Trigonal BaMg2Sb2O8 from first principles

BaMg2Sb2O8 was derived from BaMg2As2O8 (R-3; itself a constructed crystal) by replacing As by Sb.

Method
r2SCAN: meta-GGA DFT (our DFT code), gave the structure
G0W0@HSE06: many-body GW (VASP), at the r2SCAN geometry
PBEsol: plane-wave DFT (our DFT code), relaxed for itself

Computing times, on virtual CPUs of a shared AMD EPYC server
Method | k-points | One run
r2SCAN (our DFT code) | 7×7×7 | 2.1 min on 1 CPU
PBEsol (our DFT code) | 7×7×7 | 72 s on 1 CPU
r2SCAN+D3(BJ)-ATM (our DFT code) | 7×7×7 | 55 s on 1 CPU
HSE06 (our DFT code) | 4×4×4 | 58 s on 2 CPUs
DD-RSH-CAM+SOC (our DFT code) | 4×4×4 | 4.6 min on 6 CPUs
G0W0@HSE06 (VASP) | 3×3×3 | not given
evGW@r2SCAN (VASP) | 2×2×2 | not given
One run is the wall time to compute the 13-atom cell from scratch, at fixed geometry with those k-points, plus any analysis of its bands, orbitals and charges, which differs between methods. One run of DD-RSH-CAM+SOC (our DFT code) leaves out the run for its permittivity.

The G0W0@HSE06 gap is rough, as its basis and k-mesh aren't fully converged. Spin-orbit coupling is left out of the properties listed below, though the crystal holds Sb.

Structure
data_BaMg2Sb2O8
_symmetry_space_group_name_H-M 'R-3'
_symmetry_Int_Tables_number 148
_cell_length_a 5.193
_cell_length_b 5.193
_cell_length_c 23.817
_cell_angle_alpha 90
_cell_angle_beta 90
_cell_angle_gamma 120
loop_
_atom_site_label
_atom_site_fract_x
_atom_site_fract_y
_atom_site_fract_z
O1 0 0 0.3474
O2 0.3447 0.0173 0.2162
Mg1 0 0 0.1698
Sb1 0 0 0.4251
Ba1 0 0 0

Mg has 6 O at 2.07 to 2.08 Å; Sb has 4 O at 1.85 to 1.89 Å.

Stability
At 0 K, r2SCAN finds no imaginary vibration at the zone centre.

Properties
Band gap (eV): r2SCAN gives 2.88, G0W0@HSE06 gives 5.13, PBEsol gives 2.09
Formation energy (eV/atom): r2SCAN gives −2.181, PBEsol gives −2.019
Volume per atom (Å³): r2SCAN gives 14.26, PBEsol gives 14.05
Bulk modulus (GPa): PBEsol gives 50
Harmonic-mean electron mass (m_e): r2SCAN gives 0.416, PBEsol gives 0.372
Harmonic-mean hole mass (m_e): r2SCAN gives 1.74, PBEsol gives 1.55

In r2SCAN the gap is direct; the valence edge is mainly O p; the conduction edge is mainly O p, Sb s and O s. evGW@r2SCAN tends to overestimate gaps. The self-consistent evGW@r2SCAN in the program VASP gives a band gap of 5.36 eV.